Relaxed structures from a DFT study of self-trapped holes (a peroxide at charge +2) in amorphous In-Ga-Zn oxide (In:Ga:Zn = 5:1:6)

They can include metastable forms and reference structures, such as a clean host or a free molecule. Learned potentials proposed many of the starting structures, and made any amorphous part.

A periodic cell (Ga6In30O90Zn36, charge +2), relaxed in r2SCAN:
162
Lattice="12.7451 0 0 0 12.7451 0 0 0 12.7451" pbc="T T T"
O 5.865 8.967 0.019
O 9.06 12.547 0.185
O 6.812 4.595 0.284
Ga 2.971 5.224 0.287
O 10.534 6.334 0.316
O 1.122 11.559 0.275
O 4.07 6.669 0.441
O 1.663 1.933 0.518
O 3.885 3.629 0.645
O 9.32 8.917 0.565
Zn 11.288 9.137 0.815
Zn 8.618 4.02 0.868
Zn 12.628 2.845 1.039
Zn 12.283 12.441 1.012
O 1.369 5.728 1.06
Zn 9.01 10.877 1.234
Zn 2.804 11.4 1.319
O 11.003 11.005 1.376
O 2.509 9.441 1.518
In 5.825 3.158 1.56
In 9.098 7.043 1.681
In 9.483 1.295 1.849
O 7.015 7.218 1.807
Zn 3.283 7.632 1.899
O 11.652 1.287 1.977
In 5.956 9.228 2.146
O 7.759 2.546 2.179
In 2.716 2.345 2.259
O 9.075 5.012 2.434
O 12.22 8.638 2.497
O 7.817 10.045 2.571
O 2.962 12.661 2.748
O 12.329 3.878 2.77
O 4.664 2.077 2.901
O 2.881 4.312 3.058
O 4.772 7.894 3.237
O 0.45 11.371 3.17
O 9.173 12.363 3.179
In 1.088 5.391 3.256
In 1.268 9.368 3.251
O 5.937 4.571 3.448
O 2.042 7.307 3.427
O 5.295 10.874 3.431
Zn 10.66 4.863 3.536
In 11.085 11.366 3.468
In 4.87 0.198 3.645
Zn 6.236 6.525 3.551
O 9.686 7.486 3.626
Zn 7.399 11.47 3.845
O 1.367 1.791 3.902
O 9.786 2.379 3.903
Ga 1.518 12.652 3.91
In 11.922 2.141 4.03
In 7.939 3.622 3.969
Ga 11.417 8.011 4
Zn 8.546 9.038 4.146
O 11.991 6.161 4.176
Ga 4.238 4.365 4.301
O 6.807 0.454 4.475
O 10.411 9.777 4.605
O 11.316 0.197 4.848
Zn 9.322 0.743 4.859
O 7.303 7.478 4.897
O 2.491 9.723 4.932
In 3.472 7.739 4.981
O 9.248 4.791 5.197
Zn 4.395 10.481 5.202
O 4.333 5.872 5.448
Zn 8.976 6.652 5.421
O 1.537 4.927 5.484
O 12.502 8.392 5.546
O 7.615 10.216 5.497
O 3.858 3.125 5.636
O 1.445 12.374 5.691
O 4.364 12.438 5.74
In 1.76 2.845 5.927
O 7.077 3.006 5.947
O 12.451 2.553 6.072
In 0.138 6.365 6.136
Zn 6.626 8.513 6.343
O 4.712 8.922 6.324
In 6.321 0.711 6.44
Zn 12.369 12.539 6.379
O 8.7 0.282 6.65
In 10.859 9.395 6.636
O 2.007 7.402 6.675
Zn 5.452 3.566 6.782
Zn 8.516 4.015 6.82
O 10.005 7.519 6.812
In 1.377 9.485 6.842
Ga 8.19 11.191 6.917
Ga 2.855 12.453 6.855
O 12.408 10.678 7.118
In 3.052 5.59 7.16
O 2.294 1.354 7.576
Zn 11.653 3.466 7.562
O 11.931 5.384 7.656
O 6.63 11.733 7.717
O 5.259 1.772 7.841
O 2.778 10.842 7.751
O 9.718 2.989 7.935
O 9.543 10.486 7.873
O 11.838 0.312 8.162
O 1.93 4.112 8.247
O 4.594 4.512 8.224
In 9.904 0.947 8.268
O 8.291 5.457 8.29
O 6.559 8.314 8.299
Zn 4.589 8.717 8.313
In 10.338 6.333 8.529
In 3.448 2.667 8.803
Zn 0.684 1.231 8.904
O 3.531 7.087 8.947
O 0.516 8.96 8.948
Zn 12.385 11.231 9.043
Zn 6.266 1.773 9.4
O 12.193 2.816 9.394
In 7.044 6.702 9.43
Zn 8.87 3.928 9.544
In 6.414 11.048 9.644
Zn 9.507 9.753 9.674
Zn 2.716 10.866 9.746
O 4.629 10.063 9.797
O 1.218 12.136 9.801
Zn 4.061 5.457 9.939
In 1.816 7.7 9.931
O 10.267 7.922 9.921
In 0.835 4.233 10.119
O 9.688 0.953 10.322
O 7.526 2.878 10.311
O 10.221 5.016 10.302
O 1.922 2.116 10.366
O 11.12 10.681 10.446
O 6.513 0.184 10.507
O 0.427 6.271 10.512
Zn 11.944 8.821 10.465
O 4.658 2.559 10.568
O 5.758 5.67 10.73
O 7.991 10.294 10.662
O 2.513 9.283 11.14
In 11.051 2.579 11.199
O 2.709 4.792 11.193
Zn 6.116 3.766 11.368
Zn 9.679 6.587 11.368
O 7.81 7.186 11.377
Zn 10.524 12.204 11.477
O 3.521 12.366 11.517
In 1.337 0.405 11.647
Zn 5.019 0.793 11.686
In 8.026 1.214 11.725
Zn 4.362 9.579 11.736
Zn 3.041 2.81 11.832
O 11.989 0.745 11.93
O 12.447 3.914 12.122
Zn 7.808 9.054 12.073
O 12.563 8.405 12.278
In 12.509 6.112 12.525
Zn 1.304 9.609 12.643
O 4.11 11.461 12.569
O 6.227 1.772 12.735
O 9.509 2.589 12.695
In 6.126 6.607 12.702

A periodic cell (Ga6In30O90Zn36, charge +2), relaxed in HSE06:
162
Lattice="12.7451 0 0 0 12.7451 0 0 0 12.7451" pbc="T T T"
O 5.854 8.97 0.034
O 9.058 12.562 0.182
O 6.804 4.6 0.298
Ga 2.975 5.218 0.296
O 10.553 6.388 0.312
O 1.125 11.568 0.278
O 1.667 1.93 0.532
O 4.078 6.653 0.458
O 9.306 8.925 0.567
O 3.887 3.626 0.656
Zn 11.28 9.129 0.824
Zn 8.611 4.011 0.872
Zn 12.278 12.442 1.012
Zn 12.637 2.849 1.053
O 1.366 5.718 1.059
Zn 9.014 10.884 1.24
Zn 2.797 11.399 1.333
O 11.001 11.006 1.392
O 2.499 9.439 1.525
In 5.83 3.155 1.562
In 9.101 7.047 1.681
O 7.023 7.219 1.793
In 9.481 1.294 1.855
Zn 3.292 7.638 1.904
O 11.639 1.289 1.98
In 5.965 9.226 2.149
O 7.763 2.553 2.189
In 2.725 2.338 2.26
O 9.089 5.024 2.416
O 12.227 8.639 2.508
O 7.81 10.049 2.574
O 4.669 2.026 2.846
O 12.336 3.873 2.786
O 2.96 12.639 2.777
O 2.867 4.295 3.066
O 4.775 7.904 3.239
In 1.27 9.362 3.246
O 0.442 11.358 3.188
O 9.171 12.37 3.184
In 1.09 5.388 3.252
O 5.924 4.567 3.449
O 2.047 7.297 3.429
O 5.294 10.871 3.427
Zn 10.661 4.863 3.536
Zn 6.242 6.528 3.536
In 11.081 11.368 3.471
O 9.699 7.493 3.616
In 4.861 0.184 3.654
O 1.362 1.784 3.886
O 9.79 2.38 3.903
Zn 7.391 11.466 3.856
Ga 1.506 12.647 3.91
In 11.919 2.138 4.029
In 7.94 3.622 3.971
Ga 11.425 8.005 4.002
Zn 8.551 9.043 4.145
O 12.008 6.16 4.172
Ga 4.225 4.383 4.3
O 6.78 0.442 4.5
O 10.42 9.781 4.604
O 11.323 0.197 4.84
Zn 9.332 0.746 4.865
O 7.309 7.483 4.883
O 2.468 9.703 4.935
In 3.464 7.733 4.984
O 9.241 4.795 5.177
Zn 4.376 10.469 5.191
Zn 8.979 6.656 5.411
O 1.542 4.917 5.5
O 4.307 5.871 5.454
O 7.625 10.223 5.505
O 3.85 3.114 5.606
O 12.483 8.371 5.564
O 1.439 12.396 5.69
O 4.351 12.425 5.746
In 1.763 2.829 5.888
O 7.081 3.026 5.931
O 12.464 2.575 6.055
In 0.144 6.354 6.127
Zn 6.617 8.5 6.337
O 4.702 8.914 6.315
Zn 12.362 12.511 6.374
In 6.294 0.68 6.45
In 10.849 9.387 6.626
O 8.721 0.284 6.665
O 2 7.394 6.67
Zn 5.439 3.547 6.761
Zn 8.521 4.017 6.809
O 9.977 7.532 6.818
In 1.366 9.466 6.846
Ga 8.203 11.201 6.916
Ga 2.84 12.452 6.854
O 12.402 10.655 7.12
In 3.031 5.582 7.164
O 2.302 1.366 7.569
Zn 11.675 3.486 7.566
O 11.909 5.41 7.633
O 2.749 10.84 7.737
O 6.647 11.737 7.725
O 5.269 1.771 7.835
O 9.733 2.995 7.922
O 9.545 10.474 7.857
O 11.842 0.321 8.151
O 4.572 4.497 8.205
In 9.923 0.97 8.264
O 1.932 4.133 8.296
O 8.287 5.459 8.284
O 6.539 8.249 8.288
Zn 4.599 8.694 8.32
In 10.324 6.346 8.52
In 3.438 2.67 8.802
Zn 0.689 1.238 8.91
O 3.511 7.076 8.954
O 0.548 8.966 8.966
Zn 12.383 11.246 9.039
Zn 6.265 1.792 9.405
O 12.196 2.828 9.412
In 7.042 6.673 9.436
Zn 8.888 3.935 9.53
In 6.411 11.072 9.647
Zn 9.499 9.758 9.662
Zn 2.688 10.835 9.723
O 4.638 10.081 9.787
O 1.219 12.139 9.812
Zn 4.058 5.442 9.929
In 1.817 7.695 9.947
O 10.276 7.933 9.905
In 0.84 4.231 10.146
O 9.703 0.974 10.312
O 7.54 2.888 10.304
O 10.213 5.054 10.282
O 1.923 2.105 10.375
O 11.11 10.691 10.432
O 6.537 0.197 10.504
O 0.456 6.266 10.544
Zn 11.941 8.835 10.462
O 4.65 2.553 10.555
O 7.963 10.265 10.638
O 5.752 5.659 10.731
O 2.525 9.276 11.136
In 11.076 2.556 11.217
O 2.714 4.782 11.208
Zn 6.129 3.756 11.379
Zn 9.687 6.61 11.359
O 7.797 7.171 11.373
Zn 10.521 12.214 11.469
O 3.543 12.394 11.576
In 1.35 0.4 11.653
Zn 5.05 0.809 11.68
In 8.046 1.236 11.718
Zn 4.372 9.614 11.73
Zn 3.041 2.815 11.835
O 12.002 0.735 11.93
O 12.438 3.915 12.129
Zn 7.791 9.04 12.066
O 12.566 8.423 12.276
In 12.513 6.119 12.532
Zn 1.315 9.615 12.637
O 4.095 11.478 12.583
O 6.258 1.815 12.711
O 9.522 2.588 12.694
In 6.124 6.598 12.704

A periodic cell (Ga6In30O90Zn36, charge +1, net moment 1 μB), relaxed in r2SCAN:
162
Lattice="12.7451 0 0 0 12.7451 0 0 0 12.7451" pbc="T T T"
O 6.158 1.539 0.046
O 6.775 4.53 0.216
O 4.533 11.263 0.24
O 9.066 12.543 0.169
Ga 2.972 5.181 0.295
O 10.565 6.346 0.316
O 1.189 11.6 0.295
O 1.644 1.933 0.532
O 4.079 6.612 0.493
O 9.342 8.923 0.585
O 3.868 3.576 0.653
Zn 8.587 4.01 0.848
Zn 11.303 9.151 0.81
Zn 12.632 2.846 1.027
Zn 12.324 12.456 1.006
O 1.378 5.718 1.073
Zn 9.014 10.882 1.224
Zn 2.916 11.396 1.285
O 11.021 11.026 1.361
In 5.811 3.059 1.478
O 2.488 9.436 1.539
In 9.103 7.036 1.666
In 9.479 1.293 1.823
O 7.028 7.199 1.803
Zn 3.261 7.629 1.889
O 11.643 1.285 1.976
In 5.898 9.303 2.071
O 7.745 2.542 2.154
In 2.712 2.333 2.259
O 9.075 5.002 2.402
O 12.216 8.643 2.494
O 7.782 10.057 2.54
O 12.322 3.876 2.766
O 2.966 12.663 2.758
O 4.666 2.098 2.932
O 2.873 4.3 3.064
O 4.771 7.944 3.207
O 0.437 11.375 3.191
O 9.156 12.365 3.161
In 1.087 5.389 3.261
In 1.26 9.38 3.263
O 5.943 4.59 3.432
O 2.031 7.314 3.433
Zn 10.65 4.853 3.523
Zn 6.22 6.557 3.53
O 5.302 10.891 3.472
In 11.074 11.378 3.456
O 9.671 7.486 3.616
In 4.868 0.213 3.667
Zn 7.379 11.474 3.838
O 1.358 1.789 3.906
O 9.766 2.392 3.884
In 7.905 3.638 3.939
Ga 1.524 12.65 3.914
In 11.909 2.14 4.021
Ga 11.404 8.009 3.986
Zn 8.518 9.04 4.108
O 11.977 6.16 4.167
Ga 4.256 4.36 4.284
O 6.813 0.461 4.503
O 10.39 9.783 4.584
O 11.291 0.205 4.845
Zn 9.289 0.759 4.838
O 7.287 7.496 4.899
In 3.476 7.766 4.962
O 2.486 9.744 4.951
O 9.22 4.803 5.173
Zn 4.388 10.505 5.228
O 4.321 5.895 5.407
Zn 8.959 6.664 5.412
O 1.523 4.942 5.474
O 12.485 8.399 5.53
O 7.622 10.225 5.487
O 3.86 3.149 5.648
O 1.441 12.381 5.699
O 4.36 12.462 5.761
In 1.754 2.861 5.912
O 7.063 3.01 5.939
O 12.442 2.574 6.056
In 0.132 6.382 6.129
Zn 6.626 8.55 6.341
O 4.707 8.935 6.337
Zn 12.357 12.541 6.367
In 6.322 0.742 6.473
O 8.698 0.295 6.641
In 10.853 9.393 6.613
O 2.002 7.426 6.651
Zn 5.461 3.572 6.812
Zn 8.508 4.017 6.796
O 9.978 7.524 6.816
In 1.395 9.505 6.884
Ga 8.2 11.207 6.898
Ga 2.846 12.482 6.874
In 3.05 5.623 7.134
O 12.402 10.677 7.11
O 2.276 1.39 7.567
Zn 11.653 3.468 7.561
O 11.908 5.389 7.627
O 6.646 11.74 7.718
O 2.785 10.887 7.798
O 5.263 1.784 7.886
O 9.704 3.002 7.917
O 9.542 10.483 7.861
O 11.81 0.328 8.135
O 1.921 4.165 8.236
O 4.593 4.58 8.188
In 9.883 0.962 8.268
O 8.264 5.46 8.295
O 6.582 8.396 8.311
Zn 4.571 8.734 8.327
In 10.315 6.303 8.518
In 3.433 2.72 8.779
Zn 0.662 1.249 8.906
O 3.518 7.119 8.943
O 0.518 8.945 8.941
Zn 12.367 11.242 9.03
O 12.188 2.835 9.386
In 7.071 6.77 9.433
Zn 8.787 3.882 9.525
Zn 6.025 1.585 9.606
In 6.47 10.943 9.604
Zn 9.545 9.723 9.654
O 4.65 10.052 9.817
Zn 2.812 11.052 9.822
O 1.149 12.182 9.773
Zn 4.044 5.475 9.926
O 10.29 7.88 9.916
In 1.842 7.753 9.982
In 0.862 4.233 10.146
O 9.679 0.954 10.319
O 7.467 2.79 10.286
O 10.181 4.934 10.287
O 1.907 2.2 10.352
O 11.126 10.674 10.444
O 4.657 2.735 10.513
O 0.449 6.289 10.521
Zn 11.956 8.808 10.457
O 6.491 0.024 10.603
O 5.746 5.763 10.698
O 8.033 10.218 10.656
In 11.03 2.61 11.183
Zn 6.12 3.854 11.23
O 2.723 4.816 11.204
O 2.538 9.34 11.175
O 3.427 12.563 11.185
Zn 9.714 6.513 11.36
O 7.864 7.129 11.391
Zn 10.542 12.221 11.469
In 1.366 0.441 11.632
In 7.984 1.192 11.718
Zn 3.16 2.735 11.793
Zn 4.392 9.658 11.781
O 11.997 0.767 11.926
Zn 5.096 0.136 12.093
O 12.431 3.932 12.122
Zn 7.845 8.999 12.079
O 12.585 8.427 12.275
In 12.54 6.13 12.531
O 9.483 2.582 12.678
In 6.124 6.59 12.713
O 5.908 8.855 12.718
Zn 1.312 9.653 12.658

A periodic cell (Ga6In30O90Zn36, charge +1, net moment 1 μB), relaxed in HSE06:
162
Lattice="12.7451 0 0 0 12.7451 0 0 0 12.7451" pbc="T T T"
O 6.192 1.615 0.008
O 6.768 4.541 0.239
O 4.501 11.304 0.192
O 9.059 12.559 0.169
Ga 2.973 5.177 0.306
O 10.58 6.394 0.312
O 1.188 11.609 0.289
O 1.645 1.926 0.547
O 4.083 6.599 0.508
O 9.326 8.928 0.585
O 3.869 3.575 0.664
Zn 11.294 9.142 0.819
Zn 8.58 4.005 0.854
Zn 12.638 2.848 1.041
Zn 12.32 12.455 1.011
O 1.371 5.708 1.074
Zn 9.017 10.889 1.232
Zn 2.916 11.404 1.283
O 11.017 11.026 1.376
In 5.816 3.067 1.49
O 2.485 9.439 1.54
In 9.107 7.041 1.668
In 9.477 1.292 1.831
O 7.037 7.194 1.794
Zn 3.269 7.636 1.894
O 11.629 1.286 1.98
In 5.917 9.282 2.088
O 7.751 2.548 2.166
In 2.72 2.328 2.258
O 9.089 5.013 2.389
O 12.225 8.651 2.507
O 7.779 10.057 2.547
O 12.33 3.87 2.783
O 2.964 12.638 2.782
O 4.668 2.044 2.879
O 2.862 4.286 3.07
O 4.772 7.943 3.214
O 0.428 11.368 3.203
O 9.154 12.37 3.165
In 1.089 5.387 3.259
In 1.267 9.382 3.253
O 5.932 4.58 3.442
O 2.033 7.309 3.433
Zn 10.654 4.851 3.521
Zn 6.227 6.552 3.521
O 5.301 10.884 3.467
In 11.069 11.378 3.459
O 9.688 7.494 3.608
In 4.856 0.195 3.679
O 1.355 1.783 3.889
O 9.771 2.39 3.886
In 7.908 3.635 3.944
Zn 7.37 11.466 3.852
Ga 1.513 12.646 3.911
In 11.906 2.136 4.021
Ga 11.417 8.004 3.989
Zn 8.527 9.044 4.114
O 11.994 6.159 4.16
Ga 4.24 4.38 4.287
O 6.785 0.446 4.524
O 10.401 9.788 4.588
O 11.298 0.203 4.836
Zn 9.301 0.757 4.844
O 7.296 7.497 4.884
In 3.462 7.759 4.965
O 2.461 9.724 4.954
O 9.211 4.803 5.157
Zn 4.37 10.491 5.219
O 4.295 5.895 5.416
Zn 8.967 6.665 5.403
O 1.53 4.932 5.487
O 7.628 10.227 5.497
O 3.851 3.135 5.616
O 12.465 8.374 5.551
O 1.437 12.402 5.695
O 4.347 12.447 5.768
In 1.758 2.846 5.873
O 7.068 3.018 5.927
O 12.455 2.595 6.039
In 0.137 6.369 6.12
Zn 6.613 8.529 6.331
O 4.695 8.924 6.328
Zn 12.352 12.513 6.362
In 6.305 0.716 6.48
In 10.845 9.383 6.608
O 8.717 0.294 6.655
O 1.993 7.417 6.652
Zn 5.445 3.549 6.789
Zn 8.513 4.016 6.788
O 9.954 7.535 6.823
In 1.384 9.487 6.893
Ga 8.211 11.212 6.9
Ga 2.832 12.481 6.871
In 3.031 5.617 7.143
O 12.397 10.654 7.113
O 2.283 1.403 7.557
Zn 11.674 3.484 7.565
O 11.884 5.411 7.603
O 6.664 11.744 7.727
O 9.545 10.47 7.846
O 2.752 10.889 7.789
O 5.268 1.776 7.877
O 9.719 3.005 7.907
O 11.814 0.337 8.122
O 4.574 4.564 8.166
In 9.901 0.982 8.262
O 1.925 4.187 8.285
O 8.265 5.459 8.288
O 6.558 8.309 8.291
Zn 4.586 8.702 8.335
In 10.305 6.318 8.511
In 3.423 2.725 8.773
Zn 0.667 1.254 8.909
O 3.499 7.104 8.953
O 0.539 8.942 8.954
Zn 12.364 11.259 9.027
O 12.193 2.846 9.404
In 7.064 6.731 9.439
Zn 8.814 3.893 9.513
Zn 6.044 1.628 9.599
Zn 9.531 9.731 9.646
In 6.454 10.988 9.615
O 4.66 10.062 9.802
Zn 2.785 11.021 9.81
O 1.149 12.189 9.787
Zn 4.044 5.455 9.919
O 10.296 7.894 9.902
In 1.841 7.746 9.991
In 0.87 4.228 10.174
O 9.695 0.978 10.308
O 7.486 2.813 10.288
O 10.182 4.976 10.271
O 1.91 2.187 10.362
O 11.111 10.686 10.431
O 4.65 2.743 10.491
Zn 11.953 8.826 10.455
O 6.52 0.057 10.595
O 0.479 6.282 10.554
O 7.993 10.19 10.627
O 5.741 5.747 10.706
In 11.055 2.591 11.199
O 2.728 4.801 11.222
O 2.546 9.334 11.165
O 3.44 12.571 11.212
Zn 6.125 3.836 11.259
Zn 9.72 6.544 11.353
O 7.849 7.118 11.383
Zn 10.536 12.231 11.462
In 1.363 0.444 11.638
In 8.011 1.224 11.71
Zn 3.168 2.748 11.79
Zn 4.402 9.681 11.775
O 12.001 0.763 11.93
Zn 5.155 0.169 12.103
O 12.424 3.932 12.129
Zn 7.826 8.988 12.071
O 12.585 8.444 12.274
In 12.541 6.135 12.538
Zn 1.322 9.659 12.65
O 9.499 2.585 12.68
In 6.119 6.588 12.713
O 5.895 8.855 12.742

A periodic cell (Ga6In30O90Zn36), relaxed in r2SCAN:
162
Lattice="12.7451 0 0 0 12.7451 0 0 0 12.7451" pbc="T T T"
O 6.165 1.395 0.096
O 6.778 4.46 0.166
O 9.091 12.518 0.156
Ga 2.991 5.141 0.294
O 10.605 6.322 0.287
O 1.218 11.587 0.319
O 4.105 6.552 0.529
O 4.732 11.03 0.547
O 1.636 1.913 0.551
O 3.87 3.521 0.641
O 9.375 8.911 0.597
Zn 8.584 3.985 0.832
Zn 11.325 9.156 0.797
Zn 12.649 2.842 1.027
Zn 12.344 12.46 0.984
O 1.395 5.685 1.072
Zn 9.009 10.862 1.224
Zn 2.961 11.393 1.272
In 5.821 2.988 1.423
O 11.037 11.027 1.355
In 9.147 6.988 1.633
O 2.487 9.426 1.572
O 7.108 7.065 1.744
In 9.481 1.278 1.811
Zn 3.295 7.63 1.876
In 5.701 9.603 1.92
O 11.643 1.272 1.974
O 7.748 2.529 2.149
In 2.721 2.322 2.265
O 9.134 4.949 2.381
O 12.236 8.622 2.473
O 7.689 10.07 2.478
O 12.35 3.857 2.773
O 2.988 12.683 2.757
O 4.686 2.138 2.959
O 2.894 4.296 3.058
O 4.819 8.062 3.138
O 9.149 12.348 3.144
O 0.446 11.362 3.223
In 1.11 5.386 3.259
In 1.262 9.364 3.289
O 5.971 4.633 3.432
Zn 6.236 6.638 3.442
O 2.069 7.308 3.43
In 11.077 11.383 3.446
Zn 10.68 4.824 3.528
O 9.662 7.48 3.588
O 5.306 10.972 3.586
In 4.883 0.27 3.719
Zn 7.367 11.468 3.842
O 1.366 1.781 3.915
O 9.765 2.384 3.88
In 7.905 3.664 3.914
Ga 1.547 12.64 3.916
In 11.908 2.119 4.021
Ga 11.392 8.007 3.955
Zn 8.459 9.026 4.012
O 11.986 6.161 4.147
Ga 4.293 4.372 4.266
O 6.861 0.482 4.539
O 10.373 9.769 4.54
Zn 9.244 0.759 4.821
O 11.272 0.195 4.851
O 7.287 7.508 4.886
In 3.531 7.801 4.927
O 2.507 9.755 4.967
O 9.229 4.807 5.16
Zn 4.394 10.548 5.298
O 4.324 5.919 5.385
Zn 8.958 6.672 5.383
O 1.525 4.95 5.461
O 12.495 8.41 5.483
O 7.652 10.221 5.471
O 3.871 3.175 5.645
O 1.456 12.382 5.706
O 4.372 12.517 5.802
In 1.761 2.875 5.905
O 7.067 3.016 5.939
O 12.448 2.578 6.045
In 0.143 6.402 6.108
Zn 6.649 8.571 6.331
O 4.727 8.946 6.351
Zn 12.364 12.524 6.356
In 6.353 0.751 6.511
O 2.013 7.44 6.627
In 10.858 9.391 6.568
O 8.71 0.29 6.653
Zn 5.47 3.568 6.821
Zn 8.517 4.018 6.78
O 9.998 7.514 6.788
In 1.431 9.512 6.908
Ga 8.219 11.201 6.889
Ga 2.848 12.512 6.894
In 3.06 5.639 7.111
O 12.416 10.656 7.101
O 2.272 1.419 7.566
Zn 11.664 3.465 7.555
O 11.92 5.387 7.596
O 6.663 11.715 7.72
O 9.557 10.458 7.845
O 2.824 10.913 7.809
O 5.275 1.783 7.916
O 9.711 2.997 7.898
O 11.819 0.318 8.12
O 1.929 4.188 8.221
O 4.599 4.594 8.178
In 9.9 0.962 8.266
O 8.268 5.452 8.287
O 6.606 8.425 8.314
Zn 4.579 8.743 8.336
In 10.321 6.281 8.489
In 3.435 2.741 8.779
Zn 0.662 1.243 8.921
O 3.532 7.128 8.929
O 0.563 8.942 8.945
Zn 12.393 11.228 9.024
O 12.191 2.83 9.376
In 7.102 6.789 9.428
Zn 8.78 3.849 9.515
Zn 9.581 9.694 9.639
In 6.516 10.876 9.596
Zn 5.955 1.49 9.67
O 1.154 12.186 9.75
O 4.664 10.055 9.831
Zn 2.918 11.189 9.845
Zn 4.053 5.487 9.918
O 10.334 7.852 9.889
In 1.879 7.758 10.012
In 0.879 4.226 10.144
O 9.695 0.934 10.316
O 1.907 2.237 10.342
O 7.467 2.729 10.261
O 10.195 4.889 10.254
Zn 11.989 8.788 10.444
O 11.148 10.654 10.435
O 4.671 2.75 10.505
O 0.466 6.288 10.511
O 6.497 12.687 10.628
O 5.765 5.771 10.672
O 8.074 10.159 10.659
In 11.047 2.587 11.182
Zn 6.153 3.867 11.15
O 2.742 4.829 11.199
O 2.587 9.289 11.241
O 3.441 12.578 11.229
Zn 9.761 6.466 11.329
O 7.925 7.074 11.364
Zn 10.567 12.204 11.46
In 1.434 0.411 11.623
In 7.974 1.145 11.714
Zn 3.191 2.66 11.784
Zn 4.43 9.631 11.8
O 12.036 0.744 11.909
O 12.44 3.921 12.116
Zn 7.874 8.938 12.093
Zn 5.091 12.695 12.177
O 12.609 8.421 12.268
In 12.578 6.126 12.525
O 5.953 8.742 12.64
O 9.485 2.552 12.664
In 6.146 6.553 12.708
Zn 1.337 9.641 12.682

A periodic cell (Ga6In30O90Zn36, charge +1, net moment 1 μB), relaxed in HSE06:
162
Lattice="12.7451 0 0 0 12.7451 0 0 0 12.7451" pbc="T T T"
O 6.233 1.606 0.051
O 6.786 4.513 0.183
Ga 2.975 5.164 0.207
O 1.181 11.544 0.236
O 9.019 12.55 0.174
O 10.58 6.339 0.284
O 4.128 6.531 0.525
O 4.729 11.072 0.452
O 3.788 3.535 0.588
O 9.363 8.937 0.599
O 1.421 1.759 0.755
Zn 8.595 4.002 0.848
Zn 11.314 9.194 0.799
O 1.382 5.686 1.028
Zn 12.508 2.878 1.105
Zn 12.389 12.465 1.078
Zn 2.939 11.547 1.195
Zn 8.99 10.88 1.255
O 11.003 11.069 1.363
In 5.808 3.119 1.476
O 2.56 9.477 1.53
In 9.151 7.013 1.645
O 7.122 7.069 1.715
In 9.434 1.283 1.848
Zn 3.312 7.633 1.844
In 5.682 9.62 1.921
O 11.575 1.283 2.017
In 2.707 2.315 2.249
O 7.744 2.566 2.165
O 9.14 4.977 2.391
O 12.238 8.718 2.503
O 7.659 10.081 2.489
O 12.322 3.872 2.833
O 2.974 12.669 2.813
O 4.668 2.098 2.868
O 2.866 4.273 3.044
O 4.816 8.078 3.117
In 1.117 5.401 3.218
In 1.302 9.427 3.189
O 0.416 11.426 3.155
O 9.117 12.355 3.173
O 5.936 4.621 3.382
Zn 6.237 6.649 3.404
O 2.062 7.325 3.371
O 5.285 11.001 3.544
In 11.05 11.399 3.455
Zn 10.682 4.883 3.551
O 9.692 7.517 3.586
In 4.846 0.291 3.751
O 1.34 1.792 3.924
O 9.742 2.37 3.923
In 7.93 3.69 3.921
Zn 7.334 11.468 3.87
Ga 1.512 12.663 3.921
Ga 11.413 8.06 3.972
Zn 8.453 9.04 4.02
In 11.871 2.123 4.07
O 12.03 6.218 4.105
Ga 4.261 4.388 4.243
O 6.802 0.477 4.579
O 10.377 9.797 4.566
O 11.26 0.181 4.884
Zn 9.227 0.753 4.86
O 7.289 7.514 4.852
In 3.499 7.79 4.883
O 2.456 9.737 4.906
O 9.27 4.841 5.145
Zn 4.341 10.529 5.237
O 4.287 5.92 5.349
Zn 8.959 6.698 5.387
O 1.532 4.932 5.45
O 7.643 10.24 5.503
O 3.868 3.145 5.591
O 12.432 8.395 5.571
O 1.417 12.367 5.703
In 1.763 2.858 5.846
O 4.336 12.482 5.816
O 7.112 3.083 5.894
O 12.466 2.583 6.068
In 0.138 6.369 6.067
Zn 6.614 8.561 6.296
O 4.692 8.934 6.292
Zn 12.341 12.462 6.383
In 6.302 0.685 6.533
O 1.983 7.417 6.577
In 10.798 9.402 6.594
O 8.7 0.288 6.697
Zn 5.489 3.561 6.74
Zn 8.579 4.021 6.761
O 9.912 7.558 6.836
In 1.366 9.453 6.824
Ga 8.198 11.202 6.935
Ga 2.807 12.467 6.891
In 3.034 5.638 7.082
O 12.39 10.605 7.198
O 11.882 5.417 7.549
O 2.29 1.398 7.567
Zn 11.709 3.49 7.589
O 2.744 10.823 7.705
O 6.655 11.727 7.778
O 5.299 1.798 7.895
O 9.755 2.988 7.901
O 9.556 10.498 7.875
O 4.588 4.582 8.08
O 11.865 0.334 8.16
In 9.926 0.965 8.269
O 1.93 4.195 8.255
O 8.295 5.465 8.277
O 6.556 8.379 8.272
Zn 4.567 8.713 8.297
In 10.334 6.319 8.497
In 3.448 2.77 8.714
Zn 0.728 1.275 8.909
O 3.52 7.099 8.87
O 0.855 9.049 9.12
Zn 12.368 11.321 9.079
O 12.243 2.833 9.419
In 7.131 6.803 9.395
Zn 8.823 3.882 9.483
Zn 6.007 1.569 9.649
Zn 9.573 9.736 9.675
Zn 2.445 10.528 9.657
In 6.409 10.942 9.653
Zn 4.153 5.454 9.827
O 4.574 10.07 9.809
O 1.284 12.149 9.832
O 10.401 7.915 9.868
In 1.918 7.513 10.102
O 7.512 2.755 10.244
In 0.931 4.201 10.202
O 10.204 4.944 10.247
O 9.695 0.937 10.31
O 1.988 2.209 10.404
O 4.71 2.874 10.404
Zn 12.066 8.828 10.439
O 0.331 6.248 10.491
O 11.158 10.679 10.468
O 5.816 5.785 10.648
O 8.005 10.192 10.624
O 6.349 12.742 10.7
O 2.706 5.121 11.098
In 11.059 2.588 11.19
Zn 6.229 3.898 11.168
Zn 9.774 6.538 11.309
O 7.93 7.131 11.32
O 2.608 9.141 11.259
Zn 10.532 12.209 11.524
In 1.319 0.453 11.65
In 8.013 1.218 11.7
Zn 3.459 2.443 11.784
Zn 4.44 9.588 11.762
O 11.989 0.756 11.926
Zn 7.872 8.972 12.079
O 12.443 3.893 12.158
O 12.602 8.415 12.291
O 3.323 0.607 12.504
In 12.537 6.116 12.526
Zn 5.319 12.735 12.474
O 9.505 2.576 12.667
In 6.156 6.584 12.686
O 5.946 8.769 12.666
Zn 1.358 9.596 12.689
